Relaxed structures from a DFT study of these cases:
- (1-ethyl-1,4-cyclohexadiene)(ethylbenzene)ruthenium adsorbed on a full inhibitor layer of butylphosphonic acid (bound by BuPO3H2 → PC4H10O3* + ½ H2; 5.7 per nm²) on bare Ru(0001)
- the reaction [C4H11O3P]* + Ru(PhEt)(Et-chd) → [C4H11O3P]Ru(PhEt)* + Et-chd (Ru(PhEt)(Et-chd) = (1-ethyl-1,4-cyclohexadiene)(ethylbenzene)ruthenium) at a full inhibitor layer of butylphosphonic acid (bound by BuPO3H2 → PC4H10O3* + ½ H2; 5.7 per nm²) on bare Ru(0001)
- the reaction Ru(PhEt)(Et-chd) → Ru(PhEt)* + Et-chd* (Ru(PhEt)(Et-chd) = (1-ethyl-1,4-cyclohexadiene)(ethylbenzene)ruthenium) at a full inhibitor layer of butylphosphonic acid (bound by BuPO3H2 → PC4H10O3* + ½ H2; 5.7 per nm²) on bare Ru(0001)
- (1-ethyl-1,4-cyclohexadiene)(ethylbenzene)ruthenium adsorbed on a full inhibitor layer of butylphosphonic acid (bound by BuPO3H2 → PC4H10O3* + ½ H2; 5.7 per nm²), less one molecule per cell, on bare Ru(0001)
- the reaction [C4H11O3P]* + Ru(PhEt)(Et-chd) → [C4H11O3P]Ru(PhEt)* + Et-chd (Ru(PhEt)(Et-chd) = (1-ethyl-1,4-cyclohexadiene)(ethylbenzene)ruthenium) at a full inhibitor layer of butylphosphonic acid (bound by BuPO3H2 → PC4H10O3* + ½ H2; 5.7 per nm²), less one molecule per cell, on bare Ru(0001)
- the reaction Ru(PhEt)(Et-chd) → Ru(PhEt)* + Et-chd* (Ru(PhEt)(Et-chd) = (1-ethyl-1,4-cyclohexadiene)(ethylbenzene)ruthenium) at a full inhibitor layer of butylphosphonic acid (bound by BuPO3H2 → PC4H10O3* + ½ H2; 5.7 per nm²), less one molecule per cell, on bare Ru(0001)

They can include metastable forms and reference structures, such as a clean host or a free molecule. Learned potentials proposed many of the starting structures, and made any amorphous part.

A slab (C48H102O24P8Ru101), relaxed in r2SCAN+rVV10 with the first 50 atoms held:
283
Lattice="13.485 0 0 -6.7425 11.6784 0 0 0 35" pbc="T T F"
Ru 0 1.557 6
Ru 2.697 1.557 6
Ru 5.394 1.557 6
Ru 8.091 1.557 6
Ru 10.788 1.557 6
Ru -1.349 3.893 6
Ru 1.348 3.893 6
Ru 4.045 3.893 6
Ru 6.742 3.893 6
Ru 9.439 3.893 6
Ru -2.697 6.229 6
Ru 0 6.229 6
Ru 2.697 6.229 6
Ru 5.394 6.229 6
Ru 8.091 6.229 6
Ru -4.046 8.564 6
Ru -1.349 8.564 6
Ru 1.348 8.564 6
Ru 4.045 8.564 6
Ru 6.742 8.564 6
Ru -5.394 10.9 6
Ru -2.697 10.9 6
Ru 0 10.9 6
Ru 2.697 10.9 6
Ru 5.394 10.9 6
Ru 1.348 0.779 8.126
Ru 4.045 0.779 8.126
Ru 6.742 0.779 8.126
Ru 9.439 0.779 8.126
Ru 12.136 0.779 8.126
Ru 0 3.114 8.126
Ru 2.697 3.114 8.126
Ru 5.394 3.114 8.126
Ru 8.091 3.114 8.126
Ru 10.788 3.114 8.126
Ru -1.349 5.45 8.126
Ru 1.348 5.45 8.126
Ru 4.045 5.45 8.126
Ru 6.742 5.45 8.126
Ru 9.439 5.45 8.126
Ru -2.697 7.786 8.126
Ru 0 7.786 8.126
Ru 2.697 7.786 8.126
Ru 5.394 7.786 8.126
Ru 8.091 7.786 8.126
Ru -4.046 10.121 8.126
Ru -1.349 10.121 8.126
Ru 1.348 10.121 8.126
Ru 4.045 10.121 8.126
Ru 6.742 10.121 8.126
Ru 5.402 1.557 10.246
Ru 10.777 1.552 10.244
Ru 0 6.225 10.234
Ru -1.352 8.561 10.249
Ru 0.004 1.562 10.252
Ru 2.698 1.561 10.255
Ru 8.101 1.561 10.265
Ru -1.355 3.889 10.256
Ru 1.344 3.896 10.253
Ru 4.044 3.895 10.256
Ru 6.752 3.897 10.268
Ru 9.431 3.896 10.264
Ru -2.705 6.22 10.253
Ru 2.698 6.229 10.252
Ru 5.401 6.231 10.252
Ru 8.091 6.232 10.257
Ru -4.056 8.562 10.263
Ru 1.35 8.563 10.271
Ru 4.048 8.575 10.254
Ru 6.743 8.568 10.266
Ru -5.396 10.899 10.267
Ru -2.694 10.894 10.255
Ru 0.018 10.885 10.266
Ru 2.696 10.892 10.287
Ru 5.394 10.9 10.266
Ru 1.368 0.791 12.298
Ru 4.068 0.783 12.272
Ru 6.745 0.754 12.262
Ru 9.432 0.779 12.324
Ru 12.121 0.822 12.263
Ru -0.02 3.124 12.296
Ru 2.686 3.121 12.289
Ru 5.384 3.113 12.275
Ru 8.098 3.126 12.33
Ru 10.77 3.147 12.277
Ru -1.386 5.428 12.269
Ru 9.466 5.43 12.278
Ru 1.34 5.469 12.279
Ru 4.051 5.464 12.289
Ru 6.755 5.451 12.318
Ru -0.032 7.744 12.273
Ru -2.724 7.755 12.28
Ru 2.739 7.787 12.281
Ru 5.4 7.796 12.254
Ru 8.074 7.785 12.324
Ru -4.041 10.127 12.294
Ru -1.329 10.107 12.283
Ru 4.075 10.121 12.331
Ru 6.738 10.127 12.317
Ru 1.364 10.064 12.361
O 11.995 0.949 14.316
O -0.379 7.531 14.342
O 6.759 0.723 14.431
O 4.129 0.771 14.411
O 0.033 3.234 14.385
O 2.585 3.203 14.45
O 1.32 5.415 14.378
O -1.252 9.986 14.384
O -3.955 10.226 14.446
O 1.578 0.697 14.49
O 9.24 0.756 14.475
O 7.996 2.991 14.486
O 5.122 3.234 14.511
O 6.631 5.268 14.491
O 4.099 5.522 14.549
O 3.228 7.798 14.466
O -2.772 7.944 14.538
O 8.094 7.929 14.461
O 4.272 10.209 14.528
H 4.123 3.031 14.588
H -3.467 8.655 14.629
H -6.079 11.347 14.643
H 5.818 0.885 14.704
H 3.562 6.854 14.693
O 1.482 9.564 14.675
O 6.677 10.575 14.688
P 2.903 0.004 14.906
P 8.052 1.554 14.946
P 1.294 3.945 14.86
P -1.323 8.572 14.898
P 5.315 4.746 15.02
P 5.259 11.27 14.972
H 5.542 8.564 15.063
H 1.235 6.617 15.415
P 2.217 8.531 15.457
H 7.567 5.694 15.727
O 5.869 7.904 15.711
P 7.451 7.763 15.784
O 1.472 7.313 16.112
H -0.409 5.527 16.332
H -0.65 1.854 16.378
O 7.743 6.369 16.446
C 1.192 4.096 16.649
C 7.869 1.488 16.731
C -1.296 8.617 16.7
H 7.749 9.876 16.685
C 5.146 11.64 16.741
C -3.773 11.674 16.708
H 3.126 2.141 16.837
C 5.364 4.51 16.81
H 4.085 9.018 16.828
H 2.884 10.29 16.837
H 10.846 0.27 16.884
H 6.802 1.63 16.943
C 3.016 9.211 16.922
H -1.18 10.772 16.852
H 8.11 0.466 17.042
H 4.774 3.608 16.991
H -0.931 4.012 17.001
H 6.401 4.233 17.023
H 2.041 4.713 16.966
H -0.727 7.751 17.039
H -2.33 8.462 17.025
H -3.195 10.803 17.024
H -4.792 11.493 17.047
H 1.296 3.117 17.122
C -0.13 4.754 17.056
H -4.4 8.812 17.105
C 7.995 8.883 17.055
H 0.324 9.97 17.148
C 12.815 1.104 17.173
H 8.41 3.524 17.191
H 0.353 0.727 17.259
H 4.583 1.291 17.308
H 9.745 2.41 17.271
C -0.749 9.891 17.335
H 5.301 10.738 17.337
C 3.489 1.261 17.376
H 5.115 6.605 17.36
C 8.682 2.513 17.512
C 4.905 5.615 17.764
H 3.816 5.558 17.877
H -1.968 6.407 18.199
H 1.431 8.708 18.325
C 2.522 8.707 18.278
H 11.421 2.223 18.352
C -0.076 5.373 18.446
H 0.596 6.239 18.42
H 2.823 7.665 18.42
C 7.37 8.644 18.428
H 6.281 8.757 18.356
C 12.403 1.761 18.49
H -0.393 2.586 18.697
C 3.049 1.324 18.836
H 7.553 7.617 18.755
C -1.04 9.905 18.832
H 1.953 1.348 18.869
C -1.458 5.777 18.932
C 8.444 2.358 19.01
H 6.637 5.71 19.017
H -2.127 9.846 18.98
H 5.852 0.368 19.105
H 3.319 3.457 19.101
H -2.083 4.895 19.083
C 5.574 5.468 19.129
H -5.649 10.636 19.079
H 7.362 2.36 19.189
H 0.371 4.665 19.157
H 2.824 10.617 19.214
H 3.343 0.396 19.342
H 8.798 1.371 19.333
H -0.63 8.992 19.285
H 5.535 4.423 19.446
H 4.167 9.515 19.402
C 3.071 9.565 19.41
H 8.805 4.43 19.492
C 7.916 9.615 19.469
C -0.488 11.129 19.542
H 0.599 11.176 19.451
H 4.958 11.669 19.545
C 3.607 2.52 19.586
H 4.699 2.481 19.615
H -4.497 9.425 19.604
C 12.36 0.846 19.704
H 10.184 3.381 19.813
H -0.133 0.459 19.945
C 9.095 3.44 19.853
H -1.417 6.317 19.879
H 4.955 7.398 19.902
H 9.642 6.438 20.077
C 4.933 6.345 20.193
H 3.887 6.063 20.341
H 11.997 1.382 20.585
H 3.249 2.555 20.617
H -0.735 11.13 20.606
H 6.141 9.752 20.706
H 1.456 9.246 20.819
C 2.545 9.156 20.777
C 7.203 9.515 20.809
H 8.807 3.367 20.903
H -2.232 8.089 21.012
H 2.796 8.116 20.993
C 9.521 6.791 21.094
H 5.442 6.26 21.156
H 7.283 8.508 21.22
H -1.272 4.533 21.319
H 7.835 5.51 21.546
H -5.857 10.207 21.539
C -3.047 7.727 21.628
H 2.964 9.775 21.573
H -0.019 6.685 21.683
C 8.52 6.259 21.922
H 10.731 2.785 22.279
H 1.641 4.919 22.267
C -1.524 4.551 22.375
H 2.334 6.516 22.589
C 0.158 6.436 22.735
C 1.551 5.816 22.886
C 11.309 3.344 23.016
Ru -3.018 5.984 23.011
C -3.197 8.232 22.951
C -0.912 5.503 23.229
C 8.415 6.719 23.268
H 0.117 7.377 23.295
H -2.504 8.978 23.317
H -1.473 2.638 23.493
C -4.231 7.749 23.778
H 1.739 5.525 23.922
H 7.666 6.286 23.922
C 10.389 4.066 23.976
H 9.405 3.666 24.197
C -0.994 5.197 24.716
C -2.49 5.014 24.841
H -0.392 4.331 25.043
C -4.438 8.237 25.186
H -5.197 9.029 25.166
H -0.661 6.063 25.293
H -2.803 9.658 25.426
H -3.005 5.346 25.738
H 8.609 7.419 25.764
H -2.395 7.994 25.853
C -3.185 8.746 25.887
H -3.4 8.976 26.931

A slab (C48H102O24P8Ru101), relaxed in r2SCAN+rVV10 with the first 50 atoms held:
283
Lattice="13.485 0 0 -6.7425 11.6784 0 0 0 35" pbc="T T F"
Ru 0 1.557 6
Ru 2.697 1.557 6
Ru 5.394 1.557 6
Ru 8.091 1.557 6
Ru 10.788 1.557 6
Ru -1.349 3.893 6
Ru 1.348 3.893 6
Ru 4.045 3.893 6
Ru 6.742 3.893 6
Ru 9.439 3.893 6
Ru -2.697 6.229 6
Ru 0 6.229 6
Ru 2.697 6.229 6
Ru 5.394 6.229 6
Ru 8.091 6.229 6
Ru -4.046 8.564 6
Ru -1.349 8.564 6
Ru 1.348 8.564 6
Ru 4.045 8.564 6
Ru 6.742 8.564 6
Ru -5.394 10.9 6
Ru -2.697 10.9 6
Ru 0 10.9 6
Ru 2.697 10.9 6
Ru 5.394 10.9 6
Ru 1.348 0.779 8.126
Ru 4.045 0.779 8.126
Ru 6.742 0.779 8.126
Ru 9.439 0.779 8.126
Ru 12.136 0.779 8.126
Ru 0 3.114 8.126
Ru 2.697 3.114 8.126
Ru 5.394 3.114 8.126
Ru 8.091 3.114 8.126
Ru 10.788 3.114 8.126
Ru -1.349 5.45 8.126
Ru 1.348 5.45 8.126
Ru 4.045 5.45 8.126
Ru 6.742 5.45 8.126
Ru 9.439 5.45 8.126
Ru -2.697 7.786 8.126
Ru 0 7.786 8.126
Ru 2.697 7.786 8.126
Ru 5.394 7.786 8.126
Ru 8.091 7.786 8.126
Ru -4.046 10.121 8.126
Ru -1.349 10.121 8.126
Ru 1.348 10.121 8.126
Ru 4.045 10.121 8.126
Ru 6.742 10.121 8.126
Ru 0.002 1.561 10.247
Ru 5.402 1.553 10.244
Ru 10.778 1.553 10.241
Ru -0.002 6.229 10.235
Ru 2.698 1.565 10.259
Ru 8.099 1.56 10.265
Ru -1.355 3.892 10.252
Ru 1.347 3.896 10.255
Ru 4.04 3.892 10.256
Ru 6.756 3.898 10.264
Ru 9.432 3.897 10.264
Ru -2.706 6.225 10.258
Ru 2.698 6.229 10.251
Ru 5.402 6.229 10.254
Ru 8.091 6.231 10.26
Ru -4.055 8.562 10.265
Ru -1.352 8.564 10.253
Ru 1.348 8.561 10.271
Ru 4.049 8.57 10.254
Ru 6.744 8.564 10.267
Ru -5.397 10.899 10.266
Ru -2.694 10.896 10.256
Ru 0.018 10.889 10.271
Ru 2.698 10.889 10.281
Ru 5.394 10.897 10.263
Ru 1.356 0.794 12.296
Ru 4.061 0.79 12.272
Ru 6.741 0.769 12.274
Ru 9.444 0.768 12.312
Ru 12.122 0.815 12.26
Ru -0.028 3.125 12.282
Ru 2.679 3.128 12.311
Ru 5.392 3.105 12.259
Ru 8.105 3.115 12.329
Ru 10.773 3.149 12.274
Ru -1.39 5.432 12.269
Ru 6.755 5.443 12.323
Ru 9.466 5.432 12.282
Ru 1.334 5.474 12.277
Ru 4.048 5.453 12.286
Ru -2.721 7.766 12.292
Ru -0.036 7.754 12.279
Ru 2.737 7.783 12.284
Ru 5.401 7.787 12.257
Ru 8.077 7.781 12.329
Ru -4.042 10.135 12.29
Ru -1.327 10.125 12.286
Ru 1.373 10.065 12.349
Ru 4.074 10.11 12.326
Ru 6.739 10.122 12.314
O 12.016 0.902 14.313
O -0.036 3.256 14.346
O 4.053 0.852 14.398
O 1.264 5.433 14.368
O -0.363 7.598 14.359
O -1.186 10.075 14.431
O -3.952 10.268 14.435
O 1.509 0.695 14.497
O 6.787 0.74 14.491
O 9.341 0.696 14.458
O 8.051 2.91 14.472
O 5.248 3.141 14.455
O 2.52 3.223 14.466
O 6.595 5.208 14.493
O 4.077 5.44 14.508
O 3.199 7.754 14.48
O 8.114 7.909 14.462
O 4.279 10.156 14.523
O -2.743 8.064 14.56
H -3.416 8.81 14.635
H -6.087 11.316 14.63
H 4.491 2.524 14.659
H 3.517 6.81 14.694
O 6.682 10.523 14.666
H -0.127 11.466 14.712
P 1.232 3.955 14.846
O 1.497 9.564 14.752
P 2.861 0.051 14.903
P -1.287 8.642 14.93
P 8.157 1.485 14.951
P 5.276 4.65 14.993
P 5.268 11.219 14.961
H 5.543 8.56 15.054
H 1.206 6.595 15.428
P 2.217 8.492 15.5
H 7.49 5.652 15.696
O 5.865 7.875 15.678
P 7.446 7.724 15.771
H -0.63 5.446 16.123
O 1.452 7.279 16.14
H -0.533 1.746 16.341
O 7.707 6.321 16.419
C 1.01 4.127 16.628
C 8.081 1.47 16.746
H -1.124 3.878 16.677
C -1.27 8.679 16.734
H 7.776 9.829 16.691
C 5.176 11.583 16.73
C -3.772 11.676 16.7
C 5.289 4.436 16.78
H 10.89 0.249 16.888
H 2.996 2.145 16.889
C -0.401 4.676 16.869
H 4.103 8.876 16.889
H 2.98 10.218 16.865
H -1.145 10.833 16.911
H 7.045 1.686 17.025
H 10.047 2.316 16.961
H 4.718 3.525 16.976
H 6.33 4.2 17.029
H 1.77 4.822 16.999
H -2.311 8.543 17.045
C 3.045 9.135 16.963
H -3.12 10.839 16.96
H 8.294 0.447 17.078
C 12.903 1.003 17.141
H 1.153 3.169 17.132
H 8.761 3.483 17.112
H -0.724 7.8 17.079
H -4.411 8.725 17.134
C 7.987 8.827 17.059
H -4.759 11.4 17.066
H 0.418 0.57 17.209
H 4.995 6.544 17.241
H 0.359 10.018 17.209
H 4.506 1.368 17.326
H 5.306 10.674 17.322
C 3.416 1.274 17.402
C 9.05 2.463 17.389
C -0.718 9.944 17.384
H -2.469 6.245 17.633
H 3.677 5.504 17.728
C 4.769 5.568 17.671
H 11.657 2.28 18.332
C -0.635 5.261 18.251
H 1.401 8.7 18.322
C 2.492 8.679 18.315
H 6.249 8.795 18.333
H 10.771 4.688 18.401
C -2.107 5.597 18.436
H -0.01 6.155 18.381
C 7.323 8.59 18.414
C -0.919 1.689 18.463
H 2.765 7.637 18.495
H -0.13 2.414 18.683
H 7.413 7.539 18.7
H 1.885 1.213 18.898
C 2.979 1.271 18.864
C 9.096 2.325 18.91
C -1.02 9.955 18.879
H -0.314 4.556 19.028
H 6.444 5.696 18.989
H -2.106 9.872 19.018
H 5.772 0.416 19.143
C 5.374 5.475 19.069
H 9.311 1.281 19.172
H 6.941 2.256 19.219
H 3.104 3.414 19.171
H -5.538 10.504 19.165
H 2.759 10.611 19.205
H 3.343 0.356 19.348
H 9.928 2.91 19.311
H -0.591 9.057 19.342
H 7.661 3.852 19.395
H 5.304 4.446 19.428
H -2.296 6.084 19.391
C 3.014 9.568 19.437
H 11.607 0.038 19.506
H 4.11 9.532 19.452
C 7.93 9.464 19.506
H 0.571 11.308 19.467
C 3.445 2.488 19.644
C 7.818 2.789 19.589
H -4.506 9.176 19.646
C -0.511 11.205 19.578
C 12.403 0.768 19.661
H 4.536 2.521 19.694
H 4.792 7.447 19.754
H 13.323 0.217 19.864
H 8.888 5.883 19.882
C 4.72 6.406 20.073
H 3.659 6.163 20.185
H 12.157 1.338 20.558
H -0.74 11.2 20.645
H 3.067 2.479 20.669
H 7.864 2.649 20.671
H -2.018 3.949 20.729
H -2.889 7.491 20.737
H 6.15 9.693 20.723
H 1.373 9.245 20.815
C 2.465 9.202 20.808
C 7.185 9.359 20.829
C 8.86 6.202 20.918
H -0.732 6.085 21.076
H 5.185 6.332 21.059
H 2.758 8.189 21.092
H 7.168 8.328 21.188
H 0.941 4.235 21.278
C -3.651 7.108 21.404
H 7.204 4.922 21.474
H 1.71 5.806 21.54
H 2.831 9.884 21.579
H 7.655 9.972 21.601
H 10.071 2.163 21.756
C -2.141 3.901 21.808
C 7.928 5.652 21.812
C 0.979 5.102 21.943
C -0.403 5.748 22.064
C 10.744 2.668 22.452
C -1.414 4.794 22.637
Ru 9.966 5.31 22.692
H -0.336 6.64 22.698
H 11.48 1.922 22.801
C -3.672 7.559 22.755
H 1.343 4.761 22.916
H -2.94 8.285 23.082
C 7.953 6.057 23.179
C 9.962 3.345 23.557
C 8.852 7.053 23.653
H 9.003 2.948 23.872
H 7.261 5.604 23.88
C -1.324 4.401 24.102
H -0.703 3.51 24.305
C 10.687 4.232 24.396
H -0.908 5.229 24.682
C 8.783 7.487 25.092
H 8.067 8.315 25.166
H -2.976 8.809 25.244
H 10.289 4.516 25.366
H -2.63 7.11 25.578
H 8.352 6.667 25.672
C -3.371 7.903 25.704
H -3.487 8.103 26.769

A slab (C32H80O24P8Ru100), relaxed in r2SCAN+rVV10 with the first 50 atoms held:
244
Lattice="13.485 0 0 -6.7425 11.6784 0 0 0 30" pbc="T T F"
Ru 0 1.557 6
Ru 2.697 1.557 6
Ru 5.394 1.557 6
Ru 8.091 1.557 6
Ru 10.788 1.557 6
Ru -1.349 3.893 6
Ru 1.348 3.893 6
Ru 4.045 3.893 6
Ru 6.742 3.893 6
Ru 9.439 3.893 6
Ru -2.697 6.229 6
Ru 0 6.229 6
Ru 2.697 6.229 6
Ru 5.394 6.229 6
Ru 8.091 6.229 6
Ru -4.046 8.564 6
Ru -1.349 8.564 6
Ru 1.348 8.564 6
Ru 4.045 8.564 6
Ru 6.742 8.564 6
Ru -5.394 10.9 6
Ru -2.697 10.9 6
Ru 0 10.9 6
Ru 2.697 10.9 6
Ru 5.394 10.9 6
Ru 1.348 0.779 8.126
Ru 4.045 0.779 8.126
Ru 6.742 0.779 8.126
Ru 9.439 0.779 8.126
Ru 12.136 0.779 8.126
Ru 0 3.114 8.126
Ru 2.697 3.114 8.126
Ru 5.394 3.114 8.126
Ru 8.091 3.114 8.126
Ru 10.788 3.114 8.126
Ru -1.349 5.45 8.126
Ru 1.348 5.45 8.126
Ru 4.045 5.45 8.126
Ru 6.742 5.45 8.126
Ru 9.439 5.45 8.126
Ru -2.697 7.786 8.126
Ru 0 7.786 8.126
Ru 2.697 7.786 8.126
Ru 5.394 7.786 8.126
Ru 8.091 7.786 8.126
Ru -4.046 10.121 8.126
Ru -1.349 10.121 8.126
Ru 1.348 10.121 8.126
Ru 4.045 10.121 8.126
Ru 6.742 10.121 8.126
Ru 0.002 1.562 10.25
Ru 5.402 1.552 10.244
Ru 10.778 1.553 10.242
Ru -0.002 6.228 10.236
Ru 2.697 1.565 10.26
Ru 8.099 1.559 10.265
Ru -1.355 3.892 10.254
Ru 1.346 3.896 10.258
Ru 4.039 3.891 10.257
Ru 6.756 3.897 10.263
Ru 9.432 3.897 10.264
Ru -2.706 6.225 10.258
Ru 2.697 6.229 10.252
Ru 5.401 6.229 10.253
Ru 8.091 6.23 10.257
Ru -4.054 8.562 10.264
Ru -1.352 8.564 10.253
Ru 1.349 8.561 10.27
Ru 4.049 8.57 10.253
Ru 6.744 8.564 10.264
Ru -5.397 10.9 10.265
Ru -2.694 10.896 10.255
Ru 0.019 10.889 10.271
Ru 2.698 10.889 10.281
Ru 5.394 10.898 10.263
Ru 1.356 0.794 12.298
Ru 4.061 0.79 12.271
Ru 6.742 0.77 12.276
Ru 9.445 0.768 12.311
Ru 12.123 0.814 12.262
Ru -0.031 3.125 12.288
Ru 2.675 3.128 12.315
Ru 5.39 3.105 12.259
Ru 8.105 3.115 12.328
Ru 10.772 3.149 12.274
Ru -1.391 5.433 12.27
Ru 6.753 5.442 12.32
Ru 9.465 5.433 12.28
Ru 1.332 5.475 12.282
Ru 4.046 5.452 12.286
Ru -2.719 7.767 12.293
Ru -0.034 7.755 12.279
Ru 2.738 7.783 12.283
Ru 5.401 7.786 12.255
Ru 8.078 7.78 12.322
Ru -4.041 10.134 12.287
Ru -1.326 10.126 12.286
Ru 1.374 10.066 12.349
Ru 4.074 10.11 12.326
Ru 6.74 10.121 12.312
O 12.027 0.895 14.318
O 4.055 0.852 14.395
O -0.056 3.267 14.362
O 1.251 5.435 14.379
O -0.354 7.6 14.358
O 8.12 7.898 14.441
O -1.179 10.077 14.431
O -3.947 10.264 14.43
O 1.513 0.687 14.504
O 6.795 0.745 14.499
O 9.348 0.701 14.456
O 8.056 2.916 14.472
O 5.245 3.138 14.452
O 2.502 3.224 14.467
O 6.59 5.206 14.485
O 4.072 5.435 14.509
O 3.209 7.753 14.478
O 4.285 10.152 14.521
O -2.735 8.07 14.569
H -3.4 8.827 14.633
H -6.077 11.304 14.625
H 4.492 2.516 14.657
H 3.522 6.806 14.69
O 6.692 10.51 14.653
H -0.114 11.469 14.715
O 1.508 9.563 14.753
P 2.867 0.046 14.902
P 1.216 3.958 14.858
P -1.276 8.644 14.932
P 8.166 1.491 14.952
P 5.272 4.646 14.99
P 5.28 11.209 14.958
H 5.57 8.549 15.065
H 1.215 6.592 15.429
P 2.229 8.49 15.499
H 7.501 5.634 15.672
O 5.893 7.871 15.696
P 7.474 7.706 15.759
O 1.465 7.278 16.141
H -0.602 5.48 16.285
H -0.551 1.75 16.366
O 7.737 6.299 16.395
C 1.045 4.118 16.648
C 8.104 1.48 16.749
C -1.239 8.687 16.737
H 7.78 9.802 16.707
C 5.209 11.555 16.731
C -3.744 11.659 16.697
C 5.296 4.43 16.776
H 10.923 0.208 16.913
H 3.014 2.129 16.891
H -1.086 3.919 16.878
H 4.123 8.876 16.877
H 2.995 10.215 16.865
H -3.078 10.829 16.939
H -1.1 10.843 16.884
H 7.074 1.716 17.037
H 10.092 2.275 16.961
H 4.723 3.521 16.972
H 6.339 4.19 17.015
C -0.33 4.699 17.005
H 1.844 4.783 16.992
H -4.338 8.741 17.024
C 8.055 8.801 17.033
C 3.065 9.132 16.959
H 8.3 0.453 17.078
C -0.556 0.981 17.143
H 1.191 3.148 17.129
H 8.838 3.478 17.106
H -0.688 7.81 17.079
H -2.276 8.551 17.064
H -4.721 11.37 17.078
H 0.455 0.571 17.161
H 5.011 6.538 17.248
H 0.4 10.022 17.183
H 4.535 1.358 17.304
H 5.36 10.639 17.308
C 3.446 1.258 17.395
C 9.099 2.452 17.387
C -0.675 9.958 17.368
C 4.79 5.56 17.677
H 3.699 5.497 17.75
H -2.277 6.316 18.073
H 1.434 8.712 18.336
C 2.524 8.672 18.314
H 11.695 2.193 18.405
C -0.4 5.277 18.414
C 7.508 8.499 18.426
H 6.427 8.686 18.441
C -0.868 1.616 18.496
H 0.25 6.159 18.467
H 2.782 7.623 18.48
H -0.086 2.347 18.721
H 7.643 7.439 18.656
H -2.457 4.749 18.84
C -1.827 5.642 18.806
H 1.938 1.175 18.91
C 3.03 1.249 18.863
C 9.14 2.317 18.91
C -0.967 9.996 18.863
H 6.484 5.684 18.968
H -2.053 9.936 19.009
H 5.881 0.463 19.088
H 0.006 4.558 19.135
C 5.419 5.455 19.063
H 9.297 1.263 19.172
H 6.983 2.411 19.196
H 3.143 3.392 19.158
H -5.336 10.391 19.224
H 2.856 10.589 19.214
H 3.414 0.34 19.342
H 10.008 2.854 19.303
H -0.555 9.097 19.338
H 5.365 4.421 19.408
C 3.077 9.538 19.438
H 4.172 9.466 19.449
H 0.655 11.318 19.439
H 7.825 3.936 19.452
H -4.23 9.07 19.528
C -5.294 9.333 19.501
C -0.43 11.246 19.542
H 4.949 11.602 19.5
C 3.492 2.472 19.635
C 7.895 2.856 19.597
C 12.49 0.649 19.664
H 4.582 2.511 19.68
H 13.416 0.09 19.823
H -1.874 6.124 19.785
H 4.835 7.409 19.797
C 4.777 6.361 20.097
H 3.72 6.111 20.227
H 12.263 1.182 20.59
H -0.667 11.266 20.607
H 3.12 2.465 20.661
H 7.911 2.66 20.671
C 2.52 9.181 20.808
H 1.433 9.292 20.824
C 7.571 9.129 20.875
H 6.517 9.421 20.874
H 5.263 6.268 21.07
H 2.75 8.146 21.069
H 7.621 8.079 21.172
H -5.406 9.72 21.639
H 2.932 9.824 21.588
